Relaxed structures from a DFT study of Mg in place of Zn at the 180° domain wall on (11-20) in wurtzite ZnO

They can include metastable forms and reference structures, such as a clean host or a free molecule. Learned potentials proposed many of the starting structures, and made any amorphous part.

The defect with the wall at one place (MgO120Zn119), relaxed in r2SCAN+rVV10:
240
Lattice="10.3901 0 0 0 11.1751 0 -0.0021 2.7935 24.3539" pbc="T T T"
O 2.777 3.074 0.855
Zn 4.806 3.091 0.864
O 7.972 3.075 0.856
Zn 10.001 3.092 0.864
O 0.18 4.937 0.855
Zn 2.209 4.92 0.864
O 5.375 4.937 0.855
Zn 7.403 4.92 0.864
O 2.777 8.662 0.855
Zn 4.806 8.679 0.864
O 7.972 8.662 0.855
Zn 10.001 8.679 0.864
O 0.18 10.524 0.856
Zn 2.209 10.508 0.864
O 5.375 10.525 0.855
Zn 7.404 10.508 0.864
Zn 4.767 0.284 2.454
O 7.99 0.281 2.462
Zn 9.962 0.284 2.454
O 0.198 2.143 2.462
Zn 2.17 2.14 2.454
O 5.393 2.143 2.461
Zn 7.364 2.14 2.455
O 2.795 5.869 2.461
Zn 4.767 5.871 2.454
O 7.99 5.869 2.461
Zn 9.962 5.872 2.454
O 0.198 7.73 2.461
Zn 2.17 7.728 2.454
O 5.393 7.73 2.461
Zn 7.365 7.728 2.454
O 2.795 11.456 2.461
O 2.792 3.072 4.071
Zn 4.762 3.079 4.071
O 7.987 3.072 4.072
Zn 9.958 3.08 4.071
O 0.194 4.94 4.071
Zn 2.165 4.932 4.071
O 5.389 4.94 4.071
Zn 7.36 4.932 4.071
O 2.792 8.659 4.071
Zn 4.762 8.667 4.071
O 7.987 8.659 4.072
Zn 9.958 8.667 4.072
O 0.194 10.528 4.072
Zn 2.165 10.52 4.071
O 5.39 10.527 4.072
Zn 7.36 10.52 4.072
O 0.198 2.143 5.681
Zn 2.169 2.14 5.688
O 5.393 2.143 5.682
Zn 7.364 2.14 5.689
O 2.795 5.869 5.681
Zn 4.767 5.871 5.688
O 7.99 5.869 5.681
Zn 9.962 5.871 5.688
O 0.197 7.73 5.682
Zn 2.169 7.728 5.689
O 5.393 7.73 5.682
Zn 7.364 7.728 5.689
O 2.795 11.456 5.682
Zn 4.767 11.459 5.689
O 7.99 11.457 5.682
Zn 9.962 11.459 5.689
O 2.777 3.074 7.288
Zn 4.806 3.091 7.279
O 7.972 3.075 7.288
Zn 10.001 3.091 7.279
O 0.18 4.937 7.287
Zn 2.209 4.92 7.279
O 5.374 4.937 7.288
Zn 7.403 4.921 7.279
O 2.777 8.662 7.288
Zn 4.806 8.679 7.279
O 7.972 8.662 7.288
Zn 10.001 8.679 7.279
O 0.18 10.524 7.288
Zn 2.209 10.508 7.279
O 5.374 10.525 7.288
Zn 7.403 10.508 7.279
Zn 2.815 2.127 9.008
O 4.844 2.143 8.999
Zn 8.009 2.126 9.007
O 10.038 2.142 8.998
Zn 0.218 5.886 9.007
O 2.247 5.869 8.999
Zn 5.411 5.885 9.008
O 7.44 5.869 8.998
Zn 2.815 7.715 9.008
O 4.844 7.731 8.999
Zn 8.009 7.715 9.008
O 10.038 7.731 8.999
Zn 0.217 11.471 9.008
O 2.246 11.456 8.999
Zn 5.412 11.472 9.008
O 7.441 11.456 8.999
Zn 0.256 3.076 10.596
O 2.228 3.076 10.605
Zn 5.451 3.078 10.598
O 7.423 3.076 10.604
Zn 2.854 4.935 10.599
O 4.826 4.936 10.606
Zn 8.048 4.934 10.596
O 10.02 4.935 10.602
Zn 0.256 8.663 10.6
O 2.228 8.663 10.605
Zn 5.451 8.665 10.599
O 7.423 8.662 10.606
Zn 2.853 10.522 10.599
O 4.825 10.524 10.605
Zn 8.049 10.521 10.598
O 10.02 10.523 10.605
Zn 2.857 2.142 12.219
O 4.829 2.146 12.216
Zn 8.051 2.14 12.216
O 10.023 2.144 12.212
Zn 0.258 5.864 12.216
O 2.232 5.866 12.217
Zn 5.455 5.872 12.218
O 7.426 5.867 12.213
Zn 2.855 7.728 12.218
O 4.827 7.732 12.216
Zn 8.054 7.728 12.218
O 10.026 7.731 12.218
Zn 0.261 11.458 12.216
O 2.232 11.455 12.216
Zn 5.453 11.459 12.218
O 7.425 11.454 12.214
Zn 0.257 3.076 13.822
O 2.232 3.076 13.829
Zn 5.454 3.075 13.829
O 7.426 3.072 13.828
Zn 2.862 4.941 13.834
O 4.833 4.94 13.832
Zn 8.057 4.932 13.82
O 10.029 4.939 13.834
Zn 0.257 8.668 13.833
O 2.232 8.661 13.831
Zn 5.453 8.663 13.828
O 7.426 8.664 13.827
Zn 2.856 10.523 13.829
O 4.829 10.525 13.829
Zn 8.05 10.527 13.828
O 10.023 10.529 13.829
Zn 2.854 2.144 15.443
O 4.827 2.145 15.442
Zn 8.053 2.144 15.443
O 10.026 2.148 15.443
Mg 0.25 5.869 15.442
O 2.213 5.868 15.441
Zn 5.47 5.869 15.442
O 7.444 5.868 15.442
Zn 2.861 7.723 15.442
O 4.833 7.728 15.442
Zn 8.056 7.741 15.442
O 10.028 7.727 15.441
Zn 0.259 11.461 15.443
O 2.231 11.456 15.442
Zn 5.453 11.457 15.443
O 7.426 11.457 15.442
Zn 2.861 4.941 17.047
Zn 0.256 8.668 17.05
Zn 0.256 3.078 17.062
O 2.231 3.077 17.055
Zn 5.453 3.075 17.055
O 7.426 3.073 17.057
O 4.833 4.94 17.052
Zn 8.056 4.933 17.064
O 10.028 4.941 17.05
O 2.231 8.661 17.053
Zn 5.453 8.663 17.055
O 7.426 8.664 17.057
Zn 2.856 10.523 17.054
O 4.828 10.525 17.055
Zn 8.05 10.527 17.056
O 10.023 10.529 17.056
Zn 2.855 2.144 18.668
O 4.828 2.144 18.669
Zn 8.05 2.142 18.671
O 10.022 2.143 18.672
Zn 0.256 5.863 18.671
O 2.231 5.867 18.666
Zn 5.453 5.87 18.669
O 7.426 5.869 18.671
Zn 2.853 7.73 18.668
O 4.827 7.732 18.668
Zn 8.053 7.731 18.669
O 10.025 7.731 18.666
Zn 0.259 11.456 18.671
O 2.231 11.456 18.668
Zn 5.452 11.457 18.669
O 7.425 11.455 18.67
Zn 0.259 3.077 20.282
O 2.23 3.073 20.282
Zn 5.453 3.077 20.28
O 7.425 3.073 20.283
Zn 2.856 4.935 20.277
O 4.828 4.939 20.281
Zn 8.051 4.935 20.282
O 10.022 4.938 20.285
Zn 0.259 8.663 20.277
O 2.23 8.661 20.281
Zn 5.454 8.665 20.279
O 7.425 8.66 20.282
Zn 2.856 10.522 20.279
O 4.828 10.526 20.282
Zn 8.051 10.521 20.28
O 10.023 10.525 20.282
Zn 0.256 5.872 21.901
O 2.227 5.869 21.891
Zn 5.449 5.871 21.899
O 7.421 5.87 21.893
Zn 2.853 7.728 21.898
O 4.824 7.73 21.891
Zn 8.048 7.728 21.899
O 10.02 7.73 21.891
Zn 0.255 11.458 21.899
O 2.227 11.456 21.892
Zn 5.45 11.458 21.899
O 7.422 11.456 21.892
Zn 2.853 13.315 21.899
O 4.824 13.317 21.892
Zn 8.047 13.315 21.9
O 10.019 13.317 21.893
Zn 0.216 3.091 23.49
O 2.245 3.075 23.498
Zn 5.411 3.091 23.489
O 7.439 3.075 23.499
Zn 2.813 4.92 23.488
O 4.842 4.937 23.498
Zn 8.008 4.92 23.49
O 10.037 4.937 23.499
Zn 0.216 8.678 23.488
O 2.245 8.662 23.498
Zn 5.411 8.678 23.489
O 7.44 8.662 23.498
Zn 2.813 10.508 23.489
O 4.842 10.524 23.498
Zn 8.008 10.508 23.489
O 10.037 10.524 23.498

The defect with the wall at one place (MgO120Zn119), relaxed in r2SCAN+rVV10:
240
Lattice="10.3901 0 0 0 11.1751 0 -0.0021 2.7935 24.3539" pbc="T T T"
O 2.783 3.074 0.859
Zn 4.812 3.092 0.868
O 7.978 3.074 0.86
Zn 10.007 3.091 0.868
O 0.186 4.937 0.858
Zn 2.215 4.92 0.868
O 5.38 4.938 0.859
Zn 7.409 4.92 0.869
O 2.784 8.663 0.858
Zn 4.812 8.679 0.868
O 7.978 8.662 0.86
Zn 10.007 8.68 0.867
O 0.186 10.525 0.86
Zn 2.215 10.508 0.868
O 5.38 10.525 0.86
Zn 7.409 10.508 0.869
Zn 4.772 0.284 2.459
O 7.995 0.282 2.466
Zn 9.967 0.283 2.46
O 0.203 2.142 2.466
Zn 2.175 2.14 2.458
O 5.398 2.143 2.466
Zn 7.37 2.141 2.459
O 2.8 5.87 2.465
Zn 4.772 5.872 2.458
O 7.996 5.87 2.466
Zn 9.967 5.871 2.456
O 0.204 7.73 2.463
Zn 2.175 7.728 2.456
O 5.398 7.731 2.466
Zn 7.37 7.729 2.46
O 2.8 11.456 2.466
O 2.797 3.074 4.075
Zn 4.769 3.078 4.078
O 7.991 3.074 4.076
Zn 9.962 3.077 4.077
O 0.199 4.938 4.073
Zn 2.171 4.934 4.076
O 5.394 4.94 4.076
Zn 7.365 4.936 4.079
O 2.797 8.662 4.074
Zn 4.768 8.666 4.078
O 7.991 8.66 4.078
Zn 9.965 8.659 4.077
O 0.197 10.526 4.078
Zn 2.168 10.523 4.079
O 5.395 10.527 4.076
Zn 7.367 10.522 4.079
O 0.199 2.149 5.689
Zn 2.172 2.146 5.689
O 5.393 2.145 5.689
Zn 7.366 2.143 5.69
O 2.796 5.867 5.688
Zn 4.769 5.869 5.689
O 7.99 5.871 5.689
Zn 9.965 5.872 5.682
O 0.194 7.735 5.694
Zn 2.166 7.727 5.68
O 5.389 7.734 5.692
Zn 7.361 7.736 5.696
O 2.796 11.458 5.688
Zn 4.769 11.458 5.688
O 7.99 11.456 5.691
Zn 9.965 11.463 5.693
O 2.796 3.077 7.302
Zn 4.769 3.077 7.303
O 7.991 3.076 7.302
Zn 9.963 3.08 7.303
O 0.196 4.943 7.302
Zn 2.169 4.939 7.302
O 5.395 4.939 7.302
Zn 7.368 4.939 7.303
O 2.778 8.662 7.302
Zn 4.753 8.663 7.303
O 8.008 8.664 7.302
Mg 9.972 8.664 7.303
O 0.193 10.521 7.302
Zn 2.165 10.535 7.303
O 5.388 10.523 7.302
Zn 7.36 10.519 7.303
O 0.199 2.149 8.916
Zn 2.172 2.146 8.916
O 5.393 2.145 8.915
Zn 7.366 2.143 8.915
O 2.796 5.867 8.917
Zn 4.768 5.869 8.915
O 7.991 5.871 8.916
Zn 9.966 5.873 8.922
O 0.194 7.736 8.911
Zn 2.165 7.727 8.924
O 5.389 7.733 8.913
Zn 7.361 7.736 8.908
O 2.796 11.458 8.917
Zn 4.768 11.457 8.916
O 7.99 11.456 8.914
Zn 9.966 11.463 8.911
O 2.797 3.075 10.53
Zn 4.769 3.076 10.53
O 7.99 3.075 10.528
Zn 9.962 3.075 10.531
O 0.199 4.937 10.531
Zn 2.171 4.936 10.531
O 5.393 4.939 10.529
Zn 7.366 4.938 10.528
O 2.796 8.662 10.531
Zn 4.769 8.664 10.529
O 7.99 8.661 10.527
Zn 9.965 8.657 10.531
O 0.196 10.524 10.526
Zn 2.169 10.525 10.529
O 5.394 10.526 10.528
Zn 7.368 10.524 10.528
O 0.198 2.144 12.142
Zn 2.17 2.14 12.14
O 5.394 2.145 12.142
Zn 7.365 2.141 12.139
O 2.796 5.867 12.143
Zn 4.768 5.871 12.14
O 7.991 5.867 12.142
Zn 9.962 5.871 12.142
O 0.199 7.732 12.145
Zn 2.171 7.729 12.142
O 5.393 7.733 12.142
Zn 7.365 7.729 12.138
O 2.796 11.454 12.142
Zn 4.768 11.459 12.139
O 7.991 11.455 12.142
Zn 9.963 11.457 12.138
O 2.8 3.075 13.752
Zn 4.771 3.077 13.76
O 7.994 3.075 13.752
Zn 9.966 3.077 13.76
O 0.202 4.935 13.753
Zn 2.174 4.934 13.76
O 5.397 4.936 13.752
Zn 7.369 4.934 13.759
O 2.8 8.663 13.754
Zn 4.772 8.665 13.76
O 7.994 8.663 13.752
Zn 9.966 8.665 13.761
O 0.202 10.524 13.752
Zn 2.174 10.522 13.759
O 5.397 10.524 13.752
Zn 7.369 10.522 13.759
Zn 2.213 2.126 15.35
Zn 7.408 2.126 15.349
Zn 4.811 5.885 15.35
Zn 7.408 7.714 15.349
Zn 4.811 11.472 15.35
Zn 10.006 11.472 15.349
O 0.184 2.143 15.359
O 5.379 2.143 15.359
O 2.782 5.868 15.359
O 7.977 5.868 15.358
Zn 10.006 5.885 15.35
O 0.184 7.731 15.359
Zn 2.213 7.714 15.35
O 5.38 7.731 15.359
O 2.782 11.456 15.359
O 7.977 11.455 15.358
Zn 0.222 3.091 17.079
O 2.252 3.074 17.07
Zn 5.418 3.091 17.078
O 7.447 3.074 17.069
Zn 2.82 4.92 17.079
O 4.849 4.937 17.07
Zn 8.015 4.92 17.078
O 10.044 4.937 17.07
Zn 0.222 8.679 17.079
O 2.251 8.662 17.07
Zn 5.418 8.679 17.078
O 7.447 8.662 17.069
Zn 2.82 10.507 17.078
O 4.849 10.524 17.07
Zn 8.015 10.508 17.078
O 10.044 10.525 17.069
O 4.831 2.143 18.676
O 10.026 2.143 18.676
Zn 0.262 5.871 18.669
O 2.233 5.869 18.676
Zn 5.457 5.871 18.669
O 7.428 5.868 18.676
Zn 2.859 7.727 18.669
O 4.831 7.73 18.676
Zn 8.054 7.727 18.669
O 10.026 7.73 18.676
Zn 0.262 11.459 18.669
O 2.233 11.456 18.676
Zn 5.457 11.459 18.669
O 7.429 11.456 18.676
Zn 2.859 13.315 18.669
Zn 8.054 13.315 18.669
Zn 0.266 3.079 20.286
O 2.237 3.071 20.286
Zn 5.461 3.079 20.286
O 7.432 3.071 20.286
Zn 2.864 4.932 20.286
O 4.834 4.94 20.286
Zn 8.059 4.932 20.286
O 10.029 4.94 20.286
Zn 0.266 8.667 20.286
O 2.237 8.659 20.286
Zn 5.461 8.667 20.286
O 7.432 8.659 20.286
Zn 2.864 10.519 20.286
O 4.834 10.528 20.286
Zn 8.059 10.519 20.286
O 10.029 10.527 20.286
Zn 0.261 5.871 21.903
O 2.233 5.868 21.896
Zn 5.457 5.871 21.903
O 7.428 5.868 21.896
Zn 2.859 7.727 21.903
O 4.831 7.73 21.896
Zn 8.054 7.727 21.903
O 10.026 7.73 21.896
Zn 0.261 11.459 21.903
O 2.233 11.456 21.896
Zn 5.456 11.459 21.903
O 7.428 11.456 21.896
Zn 2.859 13.315 21.903
O 4.831 13.318 21.896
Zn 8.054 13.315 21.903
O 10.026 13.318 21.896
Zn 0.222 3.091 23.494
O 2.251 3.074 23.502
Zn 5.417 3.091 23.494
O 7.446 3.074 23.503
Zn 2.82 4.92 23.493
O 4.849 4.937 23.503
Zn 8.014 4.92 23.494
O 10.043 4.937 23.502
Zn 0.222 8.679 23.493
O 2.251 8.662 23.502
Zn 5.417 8.679 23.493
O 7.446 8.661 23.503
Zn 2.82 10.508 23.493
O 4.849 10.524 23.502
Zn 8.014 10.507 23.494
O 10.043 10.524 23.502

The defect with the wall at one place (MgO120Zn119), relaxed in r2SCAN+rVV10:
240
Lattice="10.3901 0 0 0 11.1751 0 -0.0021 2.7935 24.3539" pbc="T T T"
O 2.777 3.073 0.855
Zn 4.806 3.091 0.864
O 7.972 3.073 0.855
Zn 10.001 3.091 0.864
O 0.179 4.937 0.855
Zn 2.208 4.919 0.864
O 5.374 4.937 0.855
Zn 7.403 4.919 0.864
O 2.777 8.661 0.855
Zn 4.805 8.678 0.864
O 7.972 8.661 0.855
Zn 10.001 8.679 0.863
O 0.179 10.524 0.854
Zn 2.208 10.507 0.863
O 5.374 10.524 0.855
Zn 7.403 10.507 0.864
Zn 4.766 0.283 2.454
Zn 9.961 0.283 2.454
O 0.197 2.142 2.461
Zn 2.169 2.139 2.454
O 5.392 2.142 2.461
Zn 7.363 2.139 2.454
O 2.794 5.868 2.461
Zn 4.766 5.871 2.454
O 7.99 5.868 2.461
Zn 9.961 5.871 2.454
O 0.197 7.73 2.461
Zn 2.169 7.727 2.454
O 5.392 7.73 2.461
Zn 7.364 7.727 2.454
O 2.794 11.455 2.461
O 7.989 11.455 2.461
O 2.791 3.071 4.072
Zn 4.761 3.079 4.071
O 7.986 3.071 4.071
Zn 9.956 3.079 4.071
O 0.193 4.939 4.071
Zn 2.164 4.931 4.071
O 5.388 4.939 4.071
Zn 7.359 4.931 4.071
O 2.791 8.658 4.071
Zn 4.761 8.666 4.071
O 7.986 8.658 4.071
Zn 9.956 8.666 4.071
O 0.193 10.527 4.071
Zn 2.164 10.519 4.072
O 5.388 10.527 4.071
Zn 7.358 10.519 4.071
O 0.196 2.143 5.682
Zn 2.168 2.139 5.689
O 5.392 2.143 5.682
Zn 7.364 2.14 5.689
O 2.794 5.868 5.681
Zn 4.766 5.871 5.688
O 7.989 5.868 5.681
Zn 9.961 5.87 5.689
O 0.196 7.729 5.68
Zn 2.168 7.727 5.688
O 5.391 7.73 5.681
Zn 7.363 7.727 5.688
O 2.794 11.455 5.682
Zn 4.765 11.459 5.688
O 7.989 11.456 5.68
Zn 9.961 11.459 5.687
O 2.775 3.074 7.288
Zn 4.804 3.09 7.279
O 7.973 3.073 7.288
Zn 10.002 3.091 7.28
O 0.179 4.937 7.288
Zn 2.208 4.92 7.279
O 5.373 4.936 7.288
Zn 7.402 4.918 7.279
O 2.776 8.661 7.288
Zn 4.805 8.678 7.279
O 7.971 8.662 7.287
Zn 9.999 8.679 7.277
O 0.179 10.524 7.285
Zn 2.209 10.507 7.28
O 5.373 10.524 7.288
Zn 7.401 10.507 7.277
Zn 2.812 2.126 9.008
O 4.842 2.143 8.999
Zn 8.012 2.126 9.008
O 10.041 2.143 9.001
Zn 0.219 5.885 9.007
O 2.247 5.868 8.999
Zn 5.411 5.884 9.008
O 7.44 5.867 8.998
Zn 2.815 7.715 9.009
O 4.844 7.731 8.999
Zn 8.009 7.712 9.006
O 10.038 7.73 8.996
Zn 0.214 11.467 9.005
O 2.247 11.454 9
Zn 5.412 11.473 9.008
O 7.441 11.456 8.997
Zn 0.255 3.083 10.602
O 2.229 3.074 10.607
Zn 5.452 3.077 10.597
O 7.424 3.077 10.604
Zn 2.854 4.933 10.599
O 4.826 4.936 10.606
Zn 8.048 4.936 10.598
O 10.02 4.94 10.605
Zn 0.255 8.667 10.591
O 2.229 8.665 10.605
Zn 5.452 8.664 10.598
O 7.424 8.661 10.604
Zn 2.859 10.526 10.605
O 4.83 10.525 10.608
Zn 8.054 10.517 10.589
O 10.025 10.527 10.609
Zn 2.863 2.132 12.218
O 4.834 2.142 12.215
O 10.03 2.141 12.215
Zn 8.06 2.151 12.218
Zn 0.261 5.875 12.218
O 2.232 5.867 12.215
Zn 5.455 5.871 12.218
O 7.427 5.868 12.215
Zn 2.856 7.729 12.218
O 4.829 7.733 12.215
Zn 8.055 7.729 12.218
O 10.026 7.737 12.215
Mg 0.249 11.458 12.216
O 2.213 11.454 12.215
Zn 5.471 11.458 12.218
O 7.444 11.454 12.215
Zn 0.258 3.08 13.824
O 2.233 3.073 13.826
Zn 5.455 3.075 13.828
O 7.427 3.075 13.83
Zn 2.857 4.935 13.827
O 4.83 4.937 13.828
Zn 8.052 4.939 13.829
O 10.024 4.941 13.828
Zn 0.258 8.664 13.835
O 2.233 8.664 13.829
Zn 5.455 8.662 13.828
O 7.427 8.66 13.83
Zn 2.862 10.528 13.82
O 4.834 10.526 13.826
Zn 8.059 10.519 13.837
O 10.03 10.528 13.824
Zn 2.856 2.142 15.441
O 4.829 2.143 15.441
Zn 8.054 2.142 15.442
O 10.027 2.142 15.439
Zn 0.261 5.868 15.443
O 2.233 5.868 15.441
Zn 5.454 5.868 15.442
O 7.426 5.867 15.443
Zn 2.857 7.731 15.441
O 4.83 7.731 15.441
Zn 8.052 7.729 15.444
O 10.024 7.729 15.445
Zn 0.258 11.45 15.444
O 2.233 11.454 15.439
Zn 5.455 11.456 15.442
O 7.427 11.455 15.444
Zn 0.26 3.073 17.053
O 2.232 3.073 17.055
Zn 5.455 3.074 17.054
O 7.427 3.073 17.055
Zn 2.857 4.936 17.054
O 4.829 4.936 17.055
Zn 8.052 4.935 17.055
O 10.025 4.936 17.055
Zn 0.26 8.661 17.057
O 2.232 8.661 17.055
Zn 5.454 8.662 17.055
O 7.427 8.661 17.056
Zn 2.857 10.524 17.053
O 4.829 10.524 17.055
Zn 8.052 10.524 17.057
O 10.024 10.524 17.058
Zn 2.857 2.142 18.668
O 4.829 2.143 18.668
Zn 8.052 2.142 18.669
O 10.024 2.143 18.667
Zn 0.259 5.867 18.669
O 2.231 5.867 18.668
Zn 5.454 5.867 18.668
O 7.426 5.867 18.668
Zn 2.857 7.729 18.668
O 4.829 7.73 18.668
Zn 8.051 7.729 18.669
O 10.024 7.73 18.669
Zn 0.26 11.456 18.67
O 2.232 11.454 18.667
Zn 5.454 11.455 18.668
O 7.426 11.455 18.67
Zn 0.26 3.076 20.279
O 2.231 3.071 20.281
Zn 5.455 3.076 20.279
O 7.426 3.072 20.282
Zn 2.857 4.933 20.279
O 4.828 4.938 20.282
Zn 8.052 4.934 20.279
O 10.024 4.937 20.282
Zn 0.26 8.664 20.28
O 2.231 8.659 20.281
Zn 5.454 8.664 20.279
O 7.426 8.659 20.282
Zn 2.857 10.521 20.279
O 4.829 10.525 20.281
Zn 8.052 10.521 20.28
O 10.024 10.525 20.282
Zn 0.256 5.87 21.899
O 2.227 5.868 21.891
Zn 5.45 5.87 21.899
O 7.422 5.868 21.892
Zn 2.853 7.727 21.899
O 4.825 7.729 21.892
Zn 8.048 7.727 21.899
O 10.02 7.729 21.892
Zn 0.255 11.458 21.899
O 2.227 11.455 21.891
Zn 5.45 11.458 21.899
O 7.422 11.456 21.892
Zn 2.853 13.314 21.898
O 4.825 13.317 21.891
Zn 8.048 13.314 21.899
O 10.02 13.317 21.891
Zn 0.216 3.091 23.488
O 2.245 3.073 23.498
Zn 5.411 3.09 23.488
O 7.44 3.073 23.498
Zn 2.813 4.919 23.489
O 4.842 4.936 23.498
Zn 8.009 4.919 23.489
O 10.038 4.936 23.498
Zn 0.216 8.678 23.489
O 2.245 8.661 23.498
Zn 5.411 8.678 23.489
O 7.44 8.661 23.498
Zn 2.813 10.507 23.488
O 4.842 10.524 23.498
Zn 8.008 10.507 23.489
O 10.037 10.524 23.498

The defect with the wall at one place (MgO120Zn119), relaxed in r2SCAN+rVV10:
240
Lattice="10.3901 0 0 0 11.1751 0 -0.0021 2.7935 24.3539" pbc="T T T"
O 2.776 3.074 0.855
Zn 4.805 3.091 0.864
O 7.972 3.074 0.855
Zn 10.001 3.091 0.864
O 0.179 4.937 0.855
Zn 2.208 4.919 0.864
O 5.374 4.937 0.855
Zn 7.403 4.919 0.864
O 2.776 8.661 0.854
Zn 4.805 8.678 0.864
O 7.972 8.661 0.855
Zn 10.001 8.679 0.864
O 0.179 10.524 0.854
Zn 2.208 10.507 0.864
O 5.374 10.524 0.854
Zn 7.403 10.507 0.864
Zn 4.765 0.283 2.453
Zn 9.961 0.283 2.454
O 0.197 2.142 2.462
Zn 2.168 2.139 2.454
O 5.391 2.142 2.461
Zn 7.363 2.139 2.454
O 2.794 5.868 2.461
Zn 4.766 5.871 2.453
O 7.989 5.868 2.461
Zn 9.961 5.871 2.454
O 0.197 7.73 2.461
Zn 2.168 7.727 2.454
O 5.391 7.73 2.461
Zn 7.363 7.727 2.453
O 2.794 11.455 2.462
O 7.989 11.456 2.461
O 2.79 3.072 4.072
Zn 4.762 3.077 4.074
O 7.985 3.072 4.071
Zn 9.957 3.076 4.074
O 0.193 4.938 4.071
Zn 2.164 4.933 4.074
O 5.388 4.938 4.071
Zn 7.359 4.933 4.073
O 2.791 8.659 4.071
Zn 4.762 8.665 4.074
O 7.986 8.659 4.071
Zn 9.957 8.664 4.073
O 0.193 10.526 4.071
Zn 2.165 10.521 4.075
O 5.388 10.526 4.071
Zn 7.359 10.521 4.073
O 0.193 2.145 5.686
Zn 2.164 2.14 5.683
O 5.388 2.145 5.685
Zn 7.359 2.14 5.682
O 2.79 5.865 5.685
Zn 4.762 5.87 5.682
O 7.985 5.865 5.684
Zn 9.957 5.87 5.682
O 0.193 7.731 5.684
Zn 2.164 7.727 5.682
O 5.388 7.732 5.684
Zn 7.36 7.727 5.681
O 2.79 11.453 5.686
Zn 4.761 11.458 5.682
O 7.986 11.453 5.683
Zn 9.957 11.458 5.682
O 2.793 3.074 7.296
Zn 4.765 3.077 7.303
O 7.989 3.074 7.294
Zn 9.961 3.075 7.305
O 0.196 4.935 7.294
Zn 2.168 4.933 7.303
O 5.391 4.936 7.295
Zn 7.363 4.932 7.301
O 2.794 8.662 7.294
Zn 4.765 8.665 7.302
O 7.989 8.662 7.294
Zn 9.961 8.665 7.3
O 0.197 10.524 7.293
Zn 2.169 10.521 7.305
O 5.391 10.523 7.294
Zn 7.363 10.521 7.3
O 0.177 2.141 8.905
Zn 2.207 2.125 8.893
O 5.374 2.143 8.902
Zn 7.403 2.126 8.892
O 2.776 5.867 8.902
Zn 4.805 5.884 8.892
O 7.971 5.868 8.9
Zn 10 5.885 8.89
O 0.18 7.73 8.898
Zn 2.21 7.714 8.893
O 5.373 7.731 8.901
Zn 7.402 7.713 8.89
O 2.778 11.454 8.904
Zn 4.807 11.472 8.892
O 7.969 11.456 8.899
Zn 10 11.466 8.893
Zn 0.217 3.098 10.624
O 2.248 3.073 10.614
Zn 5.412 3.092 10.621
O 7.441 3.076 10.611
Zn 2.815 4.919 10.622
O 4.844 4.937 10.613
Zn 8.009 4.922 10.62
O 10.038 4.941 10.612
Zn 0.215 8.681 10.614
O 2.248 8.664 10.611
Zn 5.412 8.678 10.621
O 7.441 8.659 10.611
Zn 2.823 10.51 10.629
O 4.85 10.526 10.614
Zn 8.011 10.502 10.615
O 10.04 10.526 10.615
Zn 2.86 2.132 12.211
O 4.831 2.14 12.219
O 10.028 2.139 12.217
Zn 8.057 2.151 12.211
Zn 0.257 5.875 12.211
O 2.229 5.869 12.219
Zn 5.451 5.872 12.212
O 7.423 5.87 12.219
Zn 2.852 7.728 12.211
O 4.825 7.73 12.219
Zn 8.052 7.728 12.212
O 10.023 7.734 12.218
Mg 0.248 11.46 12.208
O 2.21 11.456 12.217
Zn 5.468 11.459 12.211
O 7.441 11.457 12.219
Zn 0.259 3.082 13.826
O 2.233 3.071 13.826
Zn 5.457 3.077 13.831
O 7.428 3.074 13.83
Zn 2.858 4.933 13.83
O 4.83 4.938 13.828
Zn 8.053 4.936 13.832
O 10.025 4.942 13.828
Zn 0.259 8.667 13.837
O 2.233 8.663 13.828
Zn 5.456 8.664 13.83
O 7.428 8.659 13.83
Zn 2.863 10.526 13.823
O 4.834 10.527 13.825
Zn 8.061 10.517 13.839
O 10.031 10.53 13.821
Zn 2.856 2.142 15.441
O 4.829 2.143 15.441
Zn 8.054 2.142 15.441
O 10.027 2.142 15.439
Zn 0.261 5.868 15.443
O 2.233 5.868 15.441
Zn 5.454 5.869 15.441
O 7.426 5.867 15.443
Zn 2.857 7.731 15.44
O 4.83 7.731 15.441
Zn 8.052 7.729 15.443
O 10.025 7.73 15.444
Zn 0.258 11.45 15.442
O 2.233 11.454 15.439
Zn 5.455 11.456 15.441
O 7.428 11.455 15.444
Zn 0.26 3.073 17.053
O 2.232 3.073 17.054
Zn 5.455 3.074 17.054
O 7.428 3.073 17.055
Zn 2.857 4.936 17.055
O 4.83 4.937 17.055
Zn 8.053 4.936 17.055
O 10.025 4.936 17.055
Zn 0.26 8.661 17.057
O 2.232 8.66 17.055
Zn 5.454 8.662 17.055
O 7.427 8.661 17.056
Zn 2.857 10.523 17.053
O 4.83 10.525 17.054
Zn 8.052 10.524 17.058
O 10.025 10.524 17.057
Zn 2.857 2.142 18.668
O 4.83 2.143 18.668
Zn 8.052 2.143 18.669
O 10.025 2.143 18.667
Zn 0.26 5.867 18.668
O 2.232 5.867 18.668
Zn 5.454 5.868 18.668
O 7.427 5.867 18.668
Zn 2.857 7.729 18.668
O 4.83 7.73 18.668
Zn 8.052 7.729 18.669
O 10.024 7.73 18.669
Zn 0.26 11.456 18.669
O 2.232 11.454 18.667
Zn 5.454 11.456 18.668
O 7.427 11.455 18.669
Zn 0.26 3.076 20.279
O 2.232 3.072 20.281
Zn 5.455 3.076 20.279
O 7.426 3.072 20.282
Zn 2.857 4.933 20.279
O 4.829 4.938 20.282
Zn 8.053 4.934 20.279
O 10.024 4.938 20.282
Zn 0.26 8.664 20.28
O 2.232 8.659 20.281
Zn 5.455 8.664 20.279
O 7.426 8.66 20.282
Zn 2.857 10.521 20.278
O 4.829 10.525 20.281
Zn 8.052 10.521 20.28
O 10.024 10.525 20.282
Zn 0.256 5.87 21.899
O 2.228 5.868 21.891
Zn 5.451 5.87 21.899
O 7.423 5.868 21.892
Zn 2.853 7.727 21.899
O 4.825 7.729 21.891
Zn 8.048 7.727 21.899
O 10.02 7.729 21.892
Zn 0.256 11.458 21.899
O 2.228 11.455 21.891
Zn 5.451 11.458 21.899
O 7.422 11.456 21.892
Zn 2.853 13.314 21.899
O 4.825 13.317 21.891
Zn 8.049 13.315 21.899
O 10.02 13.317 21.891
Zn 0.216 3.091 23.488
O 2.245 3.073 23.498
Zn 5.411 3.091 23.488
O 7.44 3.073 23.498
Zn 2.813 4.919 23.489
O 4.842 4.936 23.498
Zn 8.009 4.919 23.489
O 10.038 4.936 23.498
Zn 0.216 8.678 23.489
O 2.245 8.661 23.498
Zn 5.411 8.678 23.488
O 7.44 8.661 23.498
Zn 2.813 10.507 23.488
O 4.842 10.524 23.498
Zn 8.009 10.507 23.489
O 10.038 10.524 23.498
